Relaxed structures: P6/mmm YGa2(11-20) on P21/c Bi2O3(10-1)

2 cells of YGa2(11-20) on 1 of Bi2O3(10-1), with [1-100] along [101]; the film is strained by +3.9% and −2.0% in the plane and −0.4% along its normal. The learned potential PET-MAD placed the film on the substrate, for up to three pairs of terminations. DFT then relaxed up to 6 Å on each side of the interface, with the rest of the substrate held and the rest of the film rigid, and the same atoms of each slab alone.

The interface (28 Bi, 24 Ga, 42 O and 12 Y atoms), relaxed in r2SCAN+rVV10:
106
Lattice="7.495 0 0 0 8.0576 0 0 0 44.8" pbc="T T F"
O 7.407 3.695 6.637
Bi 5.25 4.451 6.756
Bi 0.958 5.331 7.34
O 3.081 4.641 7.556
O 6.172 6.117 7.665
O 5.322 3.447 8.573
O 2.1 1.764 8.723
Bi 7.366 2.294 8.785
O 0.859 4.277 9.181
Bi 2.692 7.829 9.286
O 4.935 0.303 9.428
Bi 3.198 3.637 9.456
Bi 5.94 6.569 9.874
O 0.506 7.623 10.1
O 3.741 5.732 10.359
O 7.144 2.383 10.987
O 2.878 0.344 11.331
Bi 4.772 1.503 11.538
Bi 0.093 4.375 11.956
O 5.903 7.82 12.014
Bi 0.613 0.349 12.105
O 2.3 3.798 12.063
Bi 3.442 5.536 12.535
O 5.35 4.414 12.787
O 1.083 6.437 13.007
O 4.515 1.62 13.758
O 0.249 3.644 13.978
Bi 2.156 2.522 14.23
O 3.281 4.286 14.683
Bi 5.028 7.688 14.652
O 7.239 0.257 14.772
Bi 5.492 3.659 14.802
Bi 0.869 6.55 15.224
O 2.776 7.673 15.477
O 6.005 5.649 15.697
O 1.942 2.409 16.447
O 5.17 0.385 16.668
Bi 7.078 1.507 16.92
Bi 2.455 4.399 17.342
O 0.707 7.8 17.372
Bi 2.918 0.37 17.492
O 4.665 3.772 17.462
Bi 5.79 5.536 17.914
O 0.203 4.414 18.166
O 3.431 6.437 18.387
O 6.863 1.62 19.137
O 2.597 3.644 19.357
Bi 4.504 2.522 19.61
Bi 7.339 7.693 19.999
O 2.08 0.21 20.108
Bi 0.356 3.684 20.197
O 5.628 4.274 20.157
Bi 3.241 6.515 20.611
O 5.095 7.721 20.768
O 0.848 5.684 21.11
O 4.236 2.278 21.772
O 7.467 0.377 22.01
Bi 2.022 1.436 22.148
O 3.029 7.7 22.615
Bi 5.249 0.277 22.828
Bi 4.982 4.363 22.764
O 7.045 3.907 23.01
Bi 0.592 5.782 23.254
O 5.815 6.327 23.359
O 2.378 4.413 23.613
O 2.077 1.555 24.423
O 4.8 3.484 24.922
Bi 0.055 1.266 25.273
Bi 2.674 3.415 25.365
O 7.429 5.439 26.416
Y 6.077 3.76 26.578
Ga 3.881 6.055 27.174
Ga 4.029 0.749 27.3
Y 6.505 7.173 27.433
Ga 1.519 0.741 27.524
Ga 1.465 5.596 27.574
Ga 5.064 5.09 29.389
Ga 5.143 1.405 29.464
Y 2.619 3.177 29.537
Ga 0.138 1.339 29.556
Ga 0.103 5.071 29.601
Y 2.601 7.256 29.781
Ga 3.924 1.194 31.62
Ga 3.932 5.229 31.6
Y 6.385 7.238 31.611
Ga 1.392 1.196 31.652
Y 6.387 3.208 31.695
Ga 1.405 5.2 31.657
Ga 0.138 1.19 33.719
Ga 5.156 1.196 33.718
Y 2.649 3.207 33.732
Ga 0.138 5.219 33.719
Ga 5.156 5.225 33.718
Y 2.649 7.236 33.732
Ga 1.378 1.189 35.828
Ga 3.915 1.189 35.826
Y 6.393 3.203 35.846
Ga 1.378 5.218 35.828
Ga 3.915 5.218 35.826
Y 6.393 7.232 35.846
Y 2.65 3.203 37.803
Y 2.65 7.232 37.803
Ga 0.209 1.188 38.09
Ga 5.085 1.199 38.09
Ga 0.209 5.217 38.09
Ga 5.085 5.228 38.09

The strained slab of P6/mmm YGa2(11-20) alone (24 Ga and 12 Y atoms), relaxed in r2SCAN+rVV10:
36
Lattice="7.495 0 0 0 8.0576 0 0 0 24" pbc="T T F"
Ga 3.932 0.779 6.597
Ga 1.423 1.613 6.599
Ga 1.422 4.802 6.596
Ga 3.932 5.637 6.599
Y 6.362 3.209 6.87
Y 6.485 7.237 6.87
Ga 0.204 1.143 8.84
Ga 5.149 1.244 8.84
Ga 5.15 5.173 8.841
Ga 0.205 5.273 8.84
Y 2.746 3.208 8.957
Y 2.609 7.237 8.955
Ga 1.421 1.233 10.971
Ga 3.933 1.156 10.971
Y 6.412 3.209 10.962
Ga 1.421 5.185 10.971
Ga 3.933 5.262 10.971
Y 6.437 7.238 10.962
Ga 0.168 1.193 13.048
Ga 5.186 1.199 13.048
Ga 0.168 5.222 13.048
Ga 5.186 5.228 13.048
Y 2.678 3.21 13.062
Y 2.678 7.238 13.062
Ga 1.407 1.192 15.158
Ga 3.945 1.192 15.156
Y 6.422 3.206 15.176
Ga 1.407 5.221 15.158
Ga 3.945 5.221 15.156
Y 6.422 7.235 15.176
Y 2.68 3.206 17.133
Y 2.68 7.235 17.133
Ga 0.238 1.191 17.42
Ga 5.115 1.201 17.42
Ga 0.238 5.22 17.42
Ga 5.115 5.23 17.42
